Relaxed structures from a DFT study of an adlayer of Me-amd on Al/Co-terminated CoAl(110)

They can include metastable forms and reference structures, such as a clean host or a free molecule. Learned potentials proposed many of the starting structures, and made any amorphous part.

A slab (Al32C4Co32H9N2), relaxed in rev-vdW-DF2 with the first 32 atoms held:
79
Lattice="9.8332 0 0 -3.2777 9.2708 0 0 0 25" pbc="T T F"
Al 0 0 6
Co 2.458 0 6
Al 4.917 0 6
Co 7.375 0 6
Co -0.819 2.318 6
Al 1.639 2.318 6
Co 4.097 2.318 6
Al 6.555 2.318 6
Al -1.639 4.635 6
Co 0.819 4.635 6
Al 3.278 4.635 6
Co 5.736 4.635 6
Co -2.458 6.953 6
Al 0 6.953 6
Co 2.458 6.953 6
Al 4.917 6.953 6
Co 0.819 1.159 8.007
Al 3.278 1.159 8.007
Co 5.736 1.159 8.007
Al 8.194 1.159 8.007
Al 0 3.477 8.007
Co 2.458 3.477 8.007
Al 4.917 3.477 8.007
Co 7.375 3.477 8.007
Co -0.819 5.794 8.007
Al 1.639 5.794 8.007
Co 4.097 5.794 8.007
Al 6.555 5.794 8.007
Al -1.639 8.112 8.007
Co 0.819 8.112 8.007
Al 3.278 8.112 8.007
Co 5.736 8.112 8.007
Al 0.001 0.006 10.019
Co 2.453 0.001 9.997
Co -0.808 2.328 9.972
Al 1.636 2.317 10.002
Co 4.082 2.305 9.968
Al 6.558 2.317 9.978
Al -1.633 4.649 10.015
Co 0.823 4.636 9.995
Al 3.274 4.628 10.026
Co 5.735 4.649 10.029
Al -0.002 6.954 10.009
Co 7.357 6.967 10.026
Al 1.631 9.266 10.012
Co 4.091 9.254 10.013
Co 2.492 6.945 10.053
Al 4.919 6.942 10.058
Co 0.832 1.19 11.935
Co 5.741 1.185 11.899
Co 2.43 3.435 11.936
Co 7.37 3.471 11.897
Co -0.808 5.813 11.943
Co 0.805 8.096 11.932
Al 8.206 1.204 12.024
Al 4.897 3.417 11.999
Co 5.739 8.091 11.986
Al 3.288 1.136 12.139
Al -0.016 3.498 12.137
Al 1.642 5.786 12.111
Co 4.121 5.75 12.075
Al -1.647 8.123 12.145
Al 3.223 8.199 12.211
Al 6.618 5.783 12.274
N 4.566 7.945 13.614
N 5.281 5.635 13.757
C 4.257 6.563 13.917
H 6.187 3.863 14.445
H 8.299 0.535 14.506
C 5.369 4.537 14.739
H 4.443 3.945 14.82
C 4.911 8.751 14.8
H 2.427 7.079 14.929
H 2.8 5.342 14.966
C 3.242 6.345 15.021
H 5.872 8.421 15.23
H 4.124 8.698 15.57
H 5.609 4.968 15.726
H 3.698 6.463 16.02

A slab (Al32C4Co32H9N2), relaxed in rev-vdW-DF2 with the first 32 atoms held:
79
Lattice="9.8332 0 0 -3.2777 9.2708 0 0 0 25" pbc="T T F"
Al 0 0 6
Co 2.458 0 6
Al 4.917 0 6
Co 7.375 0 6
Co -0.819 2.318 6
Al 1.639 2.318 6
Co 4.097 2.318 6
Al 6.555 2.318 6
Al -1.639 4.635 6
Co 0.819 4.635 6
Al 3.278 4.635 6
Co 5.736 4.635 6
Co -2.458 6.953 6
Al 0 6.953 6
Co 2.458 6.953 6
Al 4.917 6.953 6
Co 0.819 1.159 8.007
Al 3.278 1.159 8.007
Co 5.736 1.159 8.007
Al 8.194 1.159 8.007
Al 0 3.477 8.007
Co 2.458 3.477 8.007
Al 4.917 3.477 8.007
Co 7.375 3.477 8.007
Co -0.819 5.794 8.007
Al 1.639 5.794 8.007
Co 4.097 5.794 8.007
Al 6.555 5.794 8.007
Al -1.639 8.112 8.007
Co 0.819 8.112 8.007
Al 3.278 8.112 8.007
Co 5.736 8.112 8.007
Al 0.001 0 10.005
Co 7.358 0.01 9.998
Al 1.635 2.321 10.019
Co 4.112 2.303 10.002
Co 9.011 2.322 9.988
Al -1.639 4.636 10.005
Co 0.815 4.637 9.988
Al 3.277 4.635 10.005
Co 5.74 4.633 9.988
Co -2.455 6.95 9.988
Al 4.922 6.949 10.017
Co 2.443 6.966 9.999
Co -0.801 9.262 10.002
Al 4.916 0 10.066
Al 6.552 2.313 10.053
Al 0.003 6.958 10.053
Co 0.807 1.145 11.935
Co 2.467 3.493 11.935
Co 7.397 3.514 11.94
Co -0.847 5.761 11.939
Co 4.085 5.779 11.933
Co 5.747 8.128 11.933
Co 5.707 1.122 12.111
Al 3.223 1.198 12.09
Al 8.205 1.163 12.075
Al 0.017 3.465 12.139
Al 4.914 3.49 12.075
Al 1.638 5.782 12.076
Al 6.535 5.809 12.14
Al -1.653 8.11 12.075
Al 3.336 8.071 12.071
Co 0.845 8.151 12.111
N 5.641 0.92 14.032
N 1.01 8.283 14.032
H 6.602 2.777 14.248
H -0.424 6.762 14.249
C 1.763 9.182 14.689
C 6.36 1.899 14.861
C 0.325 7.28 14.862
H 7.319 1.494 15.235
H 1.025 6.509 15.235
H 5.755 2.238 15.719
H -0.193 7.738 15.72
C 1.953 9.046 16.184
H 6.198 0.178 16.5
H 1.914 7.997 16.493
H 4.446 0.316 16.739

A slab (Al32C4Co32H9N2), relaxed in rev-vdW-DF2 with the first 32 atoms held:
79
Lattice="9.8332 0 0 -3.2777 9.2708 0 0 0 25" pbc="T T F"
Al 0 0 6
Co 2.458 0 6
Al 4.917 0 6
Co 7.375 0 6
Co -0.819 2.318 6
Al 1.639 2.318 6
Co 4.097 2.318 6
Al 6.555 2.318 6
Al -1.639 4.635 6
Co 0.819 4.635 6
Al 3.278 4.635 6
Co 5.736 4.635 6
Co -2.458 6.953 6
Al 0 6.953 6
Co 2.458 6.953 6
Al 4.917 6.953 6
Co 0.819 1.159 8.007
Al 3.278 1.159 8.007
Co 5.736 1.159 8.007
Al 8.194 1.159 8.007
Al 0 3.477 8.007
Co 2.458 3.477 8.007
Al 4.917 3.477 8.007
Co 7.375 3.477 8.007
Co -0.819 5.794 8.007
Al 1.639 5.794 8.007
Co 4.097 5.794 8.007
Al 6.555 5.794 8.007
Al -1.639 8.112 8.007
Co 0.819 8.112 8.007
Al 3.278 8.112 8.007
Co 5.736 8.112 8.007
Co 2.477 0.01 10.02
Co 7.359 0.009 9.991
Co -0.814 2.326 9.977
Al 1.645 2.324 10.016
Co 4.112 2.296 10.024
Al 6.56 2.323 10.029
Al -1.631 4.638 10.001
Co 0.823 4.637 9.999
Al 3.277 4.631 10.018
Co 5.739 4.635 9.993
Al 4.912 6.946 10.013
Co 7.37 6.937 9.97
Al 0.007 6.955 10.048
Co 2.437 6.96 10.014
Al 6.555 9.267 9.99
Al 4.914 0.002 10.071
Co 0.833 1.136 11.907
Co 2.483 3.46 11.946
Co 7.417 3.509 11.923
Co -0.834 5.754 11.945
Co 4.098 5.775 11.946
Co 5.745 8.107 11.918
Al 8.249 1.153 12.037
Al -1.665 8.065 11.988
Co 5.799 1.159 12.056
Al 0.035 3.456 12.138
Al 4.925 3.481 12.094
Al 1.634 5.778 12.149
Al 6.545 5.793 12.145
Co 0.874 8.127 12.075
Al 3.333 8.075 12.082
Al 3.25 1.153 12.261
N 0.464 9.15 13.869
N 5.736 1.066 13.993
H -1.578 8.723 14.202
H 7.088 2.619 14.343
C 4.852 0.288 14.581
C -0.612 8.615 14.727
C 6.766 1.686 14.829
H 7.657 1.037 14.922
H -0.471 7.548 14.961
H -0.718 9.198 15.655
H 6.393 1.931 15.836
C 1.765 9.096 16.003
H 1.332 8.098 16.14
H 2.831 9.042 16.251
H 4.56 0.5 16.73

A slab (Al32C4Co32H9N2), relaxed in rev-vdW-DF2 with the first 32 atoms held:
79
Lattice="9.8332 0 0 -3.2777 9.2708 0 0 0 25" pbc="T T F"
Al 0 0 6
Co 2.458 0 6
Al 4.917 0 6
Co 7.375 0 6
Co -0.819 2.318 6
Al 1.639 2.318 6
Co 4.097 2.318 6
Al 6.555 2.318 6
Al -1.639 4.635 6
Co 0.819 4.635 6
Al 3.278 4.635 6
Co 5.736 4.635 6
Co -2.458 6.953 6
Al 0 6.953 6
Co 2.458 6.953 6
Al 4.917 6.953 6
Co 0.819 1.159 8.007
Al 3.278 1.159 8.007
Co 5.736 1.159 8.007
Al 8.194 1.159 8.007
Al 0 3.477 8.007
Co 2.458 3.477 8.007
Al 4.917 3.477 8.007
Co 7.375 3.477 8.007
Co -0.819 5.794 8.007
Al 1.639 5.794 8.007
Co 4.097 5.794 8.007
Al 6.555 5.794 8.007
Al -1.639 8.112 8.007
Co 0.819 8.112 8.007
Al 3.278 8.112 8.007
Co 5.736 8.112 8.007
Al -0.001 0 9.997
Al 4.926 0.005 9.999
Co 7.373 0.015 9.995
Al 1.647 2.295 10.018
Co 4.107 2.304 9.981
Co 9.002 2.324 10.012
Co 0.814 4.636 10.007
Al 3.282 4.622 9.979
Co 5.755 4.645 10.009
Al 0.003 6.952 10.014
Co 2.458 6.956 9.979
Al 4.908 6.967 10
Co -0.821 9.243 10.018
Al 6.571 2.331 10.054
Al -1.628 4.647 10.058
Co -2.447 6.94 10.059
Co 0.833 1.073 11.945
Co 2.514 3.458 11.923
Co 4.077 5.754 11.885
Co 0.88 8.117 11.9
Co 5.746 8.149 11.91
Co 5.73 1.127 11.954
Al 4.929 3.437 12.044
Al 3.269 1.14 12.118
Al 0.115 3.38 12.082
Co 7.489 3.547 12.065
Co -0.594 5.719 12.079
Al 1.742 5.765 12.08
Al 6.415 5.849 12.121
Al 3.322 8.091 12.121
Al 8.193 1.178 12.153
Al -1.683 8.013 12.253
N 7.177 4.864 13.596
N -1.085 6.713 13.739
C -1.34 5.343 13.909
H 0.178 8.313 14.301
H 5.326 4.357 14.466
C -0.107 7.315 14.671
C 6.374 4.489 14.778
H 0.816 6.729 14.786
H -0.85 3.52 14.932
H 0.471 4.699 14.947
C -0.619 4.591 15.01
H 6.719 3.548 15.233
H 6.399 5.299 15.529
H -0.586 7.436 15.659
H -0.94 4.942 16.007

A slab (Al32C4Co32H9N2), relaxed in rev-vdW-DF2 with the first 32 atoms held:
79
Lattice="9.8332 0 0 -3.2777 9.2708 0 0 0 25" pbc="T T F"
Al 0 0 6
Co 2.458 0 6
Al 4.917 0 6
Co 7.375 0 6
Co -0.819 2.318 6
Al 1.639 2.318 6
Co 4.097 2.318 6
Al 6.555 2.318 6
Al -1.639 4.635 6
Co 0.819 4.635 6
Al 3.278 4.635 6
Co 5.736 4.635 6
Co -2.458 6.953 6
Al 0 6.953 6
Co 2.458 6.953 6
Al 4.917 6.953 6
Co 0.819 1.159 8.007
Al 3.278 1.159 8.007
Co 5.736 1.159 8.007
Al 8.194 1.159 8.007
Al 0 3.477 8.007
Co 2.458 3.477 8.007
Al 4.917 3.477 8.007
Co 7.375 3.477 8.007
Co -0.819 5.794 8.007
Al 1.639 5.794 8.007
Co 4.097 5.794 8.007
Al 6.555 5.794 8.007
Al -1.639 8.112 8.007
Co 0.819 8.112 8.007
Al 3.278 8.112 8.007
Co 5.736 8.112 8.007
Co 2.458 0.002 9.985
Co 7.376 0.005 10.029
Al 9.823 0.004 10.017
Co -0.812 2.321 10.004
Al 1.658 2.336 10.003
Co 4.137 2.303 10.012
Al -1.641 4.644 10.001
Co 0.823 4.639 9.988
Al 3.286 4.629 10.004
Co 5.737 4.635 10.008
Al -0.019 6.939 10.004
Co 2.442 6.939 9.977
Al 4.913 6.949 10.045
Co 7.342 6.966 10.006
Al 1.647 9.269 10.022
Al 6.557 2.317 10.063
Co 0.882 1.173 11.896
Co 2.495 3.505 11.938
Co 7.412 3.561 11.946
Co -0.85 5.78 11.941
Co 0.767 8.085 11.902
Co 4.057 5.74 11.953
Al 3.252 8.015 12.007
Co 5.752 8.177 12.019
Co 5.718 1.067 12.086
Al 3.274 1.191 12.056
Al 8.183 1.269 12.079
Al 0.04 3.505 12.115
Al 1.603 5.779 12.15
Al -1.635 8.084 12.069
Al 4.958 3.451 12.164
Al 6.513 5.832 12.165
N 8.484 0.232 13.728
N 6.163 0.087 13.841
H 0.578 1.081 13.925
H 0.845 8.824 14.008
C 4.077 9.15 14.417
C -0.152 0.509 14.544
C 1.715 8.991 14.666
H -2.919 8.864 14.88
H 1.864 8.069 15.244
H 4.745 0.553 15.347
H -0.396 1.152 15.407
H 3.761 7.473 15.705
C 4.192 8.486 15.76
H 5.234 8.384 16.071
H 3.643 9.039 16.537

A slab (Al32C8Co32H18N4), relaxed in rev-vdW-DF2 with the first 32 atoms held:
94
Lattice="9.8332 0 0 -3.2777 9.2708 0 0 0 25" pbc="T T F"
Al 0 0 6
Co 2.458 0 6
Al 4.917 0 6
Co 7.375 0 6
Co -0.819 2.318 6
Al 1.639 2.318 6
Co 4.097 2.318 6
Al 6.555 2.318 6
Al -1.639 4.635 6
Co 0.819 4.635 6
Al 3.278 4.635 6
Co 5.736 4.635 6
Co -2.458 6.953 6
Al 0 6.953 6
Co 2.458 6.953 6
Al 4.917 6.953 6
Co 0.819 1.159 8.007
Al 3.278 1.159 8.007
Co 5.736 1.159 8.007
Al 8.194 1.159 8.007
Al 0 3.477 8.007
Co 2.458 3.477 8.007
Al 4.917 3.477 8.007
Co 7.375 3.477 8.007
Co -0.819 5.794 8.007
Al 1.639 5.794 8.007
Co 4.097 5.794 8.007
Al 6.555 5.794 8.007
Al -1.639 8.112 8.007
Co 0.819 8.112 8.007
Al 3.278 8.112 8.007
Co 5.736 8.112 8.007
Co 4.093 2.317 9.94
Co 9.009 2.317 9.94
Al 4.911 0.001 10.005
Al 9.828 0.001 10.005
Al 1.638 2.317 9.963
Al 6.555 2.317 9.963
Al -1.641 4.643 10.019
Al 3.276 4.643 10.019
Co 0.818 4.656 10.03
Co 5.735 4.657 10.03
Co -0.83 9.255 10.007
Co 4.087 9.255 10.007
Al -0.002 6.946 10.059
Al 4.915 6.946 10.059
Co -2.446 6.958 10.085
Co 2.471 6.958 10.086
Co 0.838 1.203 11.887
Co 5.755 1.203 11.887
Co 2.428 3.436 11.891
Co 7.345 3.436 11.891
Al 3.295 1.19 12.009
Al 8.212 1.19 12.009
Al -0.033 3.425 11.983
Al 4.884 3.425 11.983
Co 0.824 8.1 11.979
Co 5.741 8.1 11.979
Co -0.803 5.762 12.098
Co 4.113 5.762 12.099
Al 1.688 5.778 12.223
Al 6.605 5.778 12.223
Al -1.682 8.208 12.211
Al 3.234 8.208 12.211
N -0.327 7.962 13.625
N 4.589 7.962 13.625
N 0.394 5.641 13.754
N 5.311 5.641 13.754
C -0.62 6.583 13.939
C 4.297 6.583 13.939
H 1.262 3.84 14.412
H 6.179 3.84 14.411
H 3.334 0.586 14.468
H 8.249 0.586 14.468
C 0.45 4.522 14.712
C 5.367 4.522 14.712
H -0.481 3.931 14.751
H 4.435 3.932 14.752
C -0.038 8.809 14.794
C 4.878 8.809 14.794
H -2.414 7.077 15.015
H 2.504 7.078 15.016
H 2.938 5.358 15.1
H 7.855 5.358 15.1
C -1.573 6.375 15.095
C 3.344 6.375 15.096
H 0.916 8.524 15.272
H 5.833 8.525 15.272
H -0.845 8.767 15.545
H 4.071 8.767 15.546
H 0.666 4.917 15.72
H 5.583 4.917 15.72
H -1.07 6.544 16.065
H 3.847 6.544 16.066

A slab (Al32C8Co32H18N4), relaxed in rev-vdW-DF2 with the first 32 atoms held:
94
Lattice="9.8332 0 0 -3.2777 9.2708 0 0 0 25" pbc="T T F"
Al 0 0 6
Co 2.458 0 6
Al 4.917 0 6
Co 7.375 0 6
Co -0.819 2.318 6
Al 1.639 2.318 6
Co 4.097 2.318 6
Al 6.555 2.318 6
Al -1.639 4.635 6
Co 0.819 4.635 6
Al 3.278 4.635 6
Co 5.736 4.635 6
Co -2.458 6.953 6
Al 0 6.953 6
Co 2.458 6.953 6
Al 4.917 6.953 6
Co 0.819 1.159 8.007
Al 3.278 1.159 8.007
Co 5.736 1.159 8.007
Al 8.194 1.159 8.007
Al 0 3.477 8.007
Co 2.458 3.477 8.007
Al 4.917 3.477 8.007
Co 7.375 3.477 8.007
Co -0.819 5.794 8.007
Al 1.639 5.794 8.007
Co 4.097 5.794 8.007
Al 6.555 5.794 8.007
Al -1.639 8.112 8.007
Co 0.819 8.112 8.007
Al 3.278 8.112 8.007
Co 5.736 8.112 8.007
Co 2.458 0.001 9.98
Al 4.914 0.006 10.049
Al 1.638 2.319 9.989
Co 4.113 2.304 9.992
Co 8.998 2.333 9.988
Al -1.636 4.631 10.046
Co 0.819 4.637 9.98
Al 3.275 4.641 10.049
Co 5.736 4.634 10.005
Co 2.474 6.939 9.992
Al -0.001 6.954 9.989
Co 7.359 6.969 9.988
Al -3.275 9.266 10.046
Co 4.097 9.27 10.005
Al 6.554 2.318 10.055
Al 4.915 6.954 10.055
Co 0.844 1.219 11.926
Co 2.424 3.424 11.928
Co -0.795 5.855 11.926
Co 0.785 8.059 11.928
Al 8.25 1.153 11.999
Al 4.857 3.485 12.016
Al 6.611 5.789 12
Al 3.218 8.12 12.016
Al 3.275 1.137 12.088
Co 5.778 1.196 12.12
Co 7.327 3.446 12.118
Al -0.005 3.505 12.088
Al 1.636 5.773 12.088
Co 4.138 5.832 12.12
Al -1.644 8.141 12.088
Co 5.688 8.082 12.118
N 5.965 1.309 14.05
N 7.234 3.275 14.047
N 4.325 5.944 14.049
N 5.593 7.911 14.048
H 2.968 4.353 14.248
H 1.332 8.987 14.248
H -0.06 0.525 14.264
H -1.693 5.159 14.264
C 6.67 2.247 14.704
C 5.029 6.881 14.704
C 5.302 0.291 14.877
C 7.928 4.271 14.875
C 3.663 4.925 14.876
C 6.283 8.909 14.876
H -0.927 3.896 15.237
H -2.572 8.536 15.241
H 4.387 4.2 15.298
H 2.748 8.839 15.303
H 4.72 0.74 15.701
H 7.327 4.582 15.747
H 3.085 5.373 15.704
H 5.679 9.22 15.746
C 6.85 2.144 16.206
C 5.208 6.777 16.205
H 7.845 2.493 16.506
H 6.194 7.144 16.511
H 6.736 1.115 16.557
H 5.114 5.743 16.551
H 6.108 2.76 16.744
H 4.452 7.373 16.745

A slab (Al32C8Co32H18N4), relaxed in rev-vdW-DF2 with the first 32 atoms held:
94
Lattice="9.8332 0 0 -3.2777 9.2708 0 0 0 25" pbc="T T F"
Al 0 0 6
Co 2.458 0 6
Al 4.917 0 6
Co 7.375 0 6
Co -0.819 2.318 6
Al 1.639 2.318 6
Co 4.097 2.318 6
Al 6.555 2.318 6
Al -1.639 4.635 6
Co 0.819 4.635 6
Al 3.278 4.635 6
Co 5.736 4.635 6
Co -2.458 6.953 6
Al 0 6.953 6
Co 2.458 6.953 6
Al 4.917 6.953 6
Co 0.819 1.159 8.007
Al 3.278 1.159 8.007
Co 5.736 1.159 8.007
Al 8.194 1.159 8.007
Al 0 3.477 8.007
Co 2.458 3.477 8.007
Al 4.917 3.477 8.007
Co 7.375 3.477 8.007
Co -0.819 5.794 8.007
Al 1.639 5.794 8.007
Co 4.097 5.794 8.007
Al 6.555 5.794 8.007
Al -1.639 8.112 8.007
Co 0.819 8.112 8.007
Al 3.278 8.112 8.007
Co 5.736 8.112 8.007
Co 2.461 0.006 9.975
Al 4.914 0.002 10.005
Al 1.641 2.317 10.003
Co 4.092 2.313 9.975
Al 6.556 2.32 10.042
Co 8.997 2.331 9.993
Co 0.801 4.647 9.993
Al 3.279 4.639 10.041
Co 5.736 4.634 9.996
Co 2.477 6.944 9.997
Co -2.457 6.954 9.996
Al -0.002 6.951 10.042
Co 4.112 9.257 9.997
Al 6.552 9.269 10.041
Al -1.635 4.633 10.056
Al 4.912 6.957 10.057
Co 5.712 1.133 11.935
Co 0.831 1.191 11.933
Co 2.432 3.454 11.932
Co 0.836 8.143 11.934
Al 8.189 1.162 12.027
Al 4.889 3.448 12.006
Al 1.634 5.798 12.027
Al 6.555 5.795 11.99
Al -1.621 8.148 12.006
Al 0.035 3.452 12.076
Co 7.378 3.523 12.111
Co -0.862 5.776 12.11
Co 4.127 5.822 12.11
Al 3.239 8.139 12.099
Co 5.72 8.075 12.111
Al 3.272 1.163 12.162
N 7.539 3.665 14.04
N -0.942 5.577 14.04
N 4.333 5.932 14.038
N 5.685 7.843 14.039
H 0.08 0.432 14.25
H 2.895 4.417 14.25
H 6.095 2.158 14.271
H -0.002 7.441 14.272
C -1.525 4.555 14.691
C 5.09 6.83 14.691
C 6.878 2.648 14.866
C 3.64 4.937 14.867
C -0.202 6.539 14.865
C 6.392 8.828 14.868
H 7.581 1.854 15.183
H 0.782 6.141 15.18
H 4.329 4.164 15.258
H -2.484 8.436 15.26
H 3.118 5.404 15.722
H 5.776 9.167 15.721
H 6.41 3.08 15.768
H -0.763 6.834 15.77
C -1.272 4.379 16.175
C 5.286 6.689 16.187
H 8.516 3.322 16.459
H -0.28 4.753 16.451
H 5.245 5.639 16.495
H 6.253 7.095 16.501
H 4.503 7.229 16.748
H 7.82 4.92 16.788

A slab (Al32C8Co32H18N4), relaxed in rev-vdW-DF2 with the first 32 atoms held:
94
Lattice="9.8332 0 0 -3.2777 9.2708 0 0 0 25" pbc="T T F"
Al 0 0 6
Co 2.458 0 6
Al 4.917 0 6
Co 7.375 0 6
Co -0.819 2.318 6
Al 1.639 2.318 6
Co 4.097 2.318 6
Al 6.555 2.318 6
Al -1.639 4.635 6
Co 0.819 4.635 6
Al 3.278 4.635 6
Co 5.736 4.635 6
Co -2.458 6.953 6
Al 0 6.953 6
Co 2.458 6.953 6
Al 4.917 6.953 6
Co 0.819 1.159 8.007
Al 3.278 1.159 8.007
Co 5.736 1.159 8.007
Al 8.194 1.159 8.007
Al 0 3.477 8.007
Co 2.458 3.477 8.007
Al 4.917 3.477 8.007
Co 7.375 3.477 8.007
Co -0.819 5.794 8.007
Al 1.639 5.794 8.007
Co 4.097 5.794 8.007
Al 6.555 5.794 8.007
Al -1.639 8.112 8.007
Co 0.819 8.112 8.007
Al 3.278 8.112 8.007
Co 5.736 8.112 8.007
Co 2.458 0 9.982
Al 4.914 0.006 10.048
Co 7.375 0 10.005
Al 1.639 2.317 9.989
Co 4.113 2.303 9.991
Co 8.998 2.332 9.989
Al -1.637 4.63 10.046
Co 0.819 4.636 9.979
Al 3.276 4.64 10.047
Co 5.736 4.635 10.006
Co 2.474 6.939 9.989
Al 0 6.954 9.989
Co 7.36 6.968 9.991
Al -3.275 9.265 10.048
Al 6.555 2.318 10.055
Al 4.917 6.953 10.055
Co 0.848 1.216 11.928
Co 2.427 3.42 11.926
Co -0.789 5.851 11.926
Co 0.791 8.055 11.928
Al 8.249 1.153 12.007
Al 4.857 3.485 12.01
Al 6.615 5.786 12.01
Al 3.223 8.117 12.007
Al 3.279 1.133 12.095
Co 5.781 1.194 12.12
Co 7.33 3.443 12.119
Al 0 3.501 12.081
Al 1.639 5.77 12.082
Co 4.142 5.828 12.119
Al -1.641 8.138 12.094
Co 5.691 8.077 12.119
N 5.925 1.335 14.049
N 4.283 5.965 14.05
N 5.553 7.932 14.049
N 7.196 3.301 14.051
H 2.96 4.343 14.228
H -1.328 4.934 14.223
H 1.694 8.743 14.247
H -0.065 0.532 14.251
C 6.526 2.341 14.71
C 4.96 6.921 14.709
C 5.261 0.321 14.88
C 7.898 4.295 14.876
C 3.59 4.965 14.876
C 6.22 8.944 14.88
H 4.329 0.709 15.336
H -2.67 8.561 15.316
H 4.299 4.287 15.388
H 7.195 4.958 15.416
H -1.26 3.821 15.611
H 2.938 5.435 15.635
H 8.85 0.032 15.7
H 2.64 9.218 15.686
C 6.44 2.379 16.222
C 5.063 6.867 16.219
H 5.456 2.043 16.571
H 6.611 3.384 16.616
H 4.921 5.852 16.602
H 6.042 7.222 16.562
H 7.193 1.713 16.678
H 4.298 7.507 16.694

A slab (Al32C12Co32H27N6), relaxed in rev-vdW-DF2 with the first 32 atoms held:
109
Lattice="9.8332 0 0 -3.2777 9.2708 0 0 0 25" pbc="T T F"
Al 0 0 6
Co 2.458 0 6
Al 4.917 0 6
Co 7.375 0 6
Co -0.819 2.318 6
Al 1.639 2.318 6
Co 4.097 2.318 6
Al 6.555 2.318 6
Al -1.639 4.635 6
Co 0.819 4.635 6
Al 3.278 4.635 6
Co 5.736 4.635 6
Co -2.458 6.953 6
Al 0 6.953 6
Co 2.458 6.953 6
Al 4.917 6.953 6
Co 0.819 1.159 8.007
Al 3.278 1.159 8.007
Co 5.736 1.159 8.007
Al 8.194 1.159 8.007
Al 0 3.477 8.007
Co 2.458 3.477 8.007
Al 4.917 3.477 8.007
Co 7.375 3.477 8.007
Co -0.819 5.794 8.007
Al 1.639 5.794 8.007
Co 4.097 5.794 8.007
Al 6.555 5.794 8.007
Al -1.639 8.112 8.007
Co 0.819 8.112 8.007
Al 3.278 8.112 8.007
Co 5.736 8.112 8.007
Al 4.92 0.005 10.023
Co -0.815 2.314 10.001
Al 1.632 2.297 10.016
Co 4.109 2.306 9.97
Al 6.562 2.313 10.041
Co 0.825 4.635 9.955
Al 3.276 4.642 9.999
Co 5.74 4.637 9.992
Al 8.187 4.634 10.025
Co 2.476 6.943 9.979
Co -2.467 6.981 10.022
Al -0.003 6.958 9.983
Al 4.921 6.955 10.05
Co -0.845 9.263 10.03
Co 4.095 9.267 10.013
Al -3.265 9.256 10.129
Co 2.461 3.473 11.885
Co -0.808 5.852 11.899
Co 0.796 8.084 11.894
Al 8.243 1.147 11.994
Al 3.3 1.156 11.994
Al -0.017 3.548 11.975
Al 4.898 3.472 11.957
Co 4.113 5.742 12.039
Al 1.618 5.806 12.036
Al 6.604 5.783 12.014
Al 3.212 8.106 12.039
Co 5.776 1.184 12.097
Co 7.346 3.424 12.11
Co 5.623 8.012 12.146
Co 0.848 1.258 12.172
Al -1.666 8.139 12.41
N 5.778 1.389 14.027
N 7.072 3.328 14.043
H 3.07 3.913 14.008
N 4.058 5.763 13.97
N 4.929 7.925 14.029
N 1.137 1.34 14.147
H 0.64 3.391 14.234
H 1.573 8.794 14.224
H 8.624 0.692 14.327
H -1.38 4.861 14.269
N -1.387 8.426 14.34
H -0.396 6.611 14.478
C 6.322 2.421 14.688
C 3.397 4.692 14.719
C 4.459 6.827 14.664
C 5.009 0.433 14.821
C 7.644 4.404 14.848
C 1.573 0.329 14.905
C 0.732 2.526 14.903
C 5.136 9.066 14.919
H 4.011 0.834 15.07
H 6.902 5.203 15.052
C -0.779 7.385 15.159
H 2.497 5.058 15.25
H -0.252 2.379 15.39
H 4.066 4.202 15.45
H 6 8.907 15.581
H 4.257 9.265 15.55
H 1.459 2.812 15.682
H 0.082 7.749 15.748
H 5.512 0.148 15.764
H 8.059 4.057 15.812
H -1.501 6.917 15.855
C 6.084 2.565 16.18
C 4.359 6.827 16.175
C 1.689 0.504 16.409
H 5.109 2.157 16.469
H 6.111 3.615 16.492
H 3.446 7.348 16.516
H 4.321 5.81 16.577
H 5.215 7.338 16.635
H 2.505 1.196 16.676
H 0.766 0.928 16.83
H 6.853 2.029 16.765
H -1.396 8.824 16.913
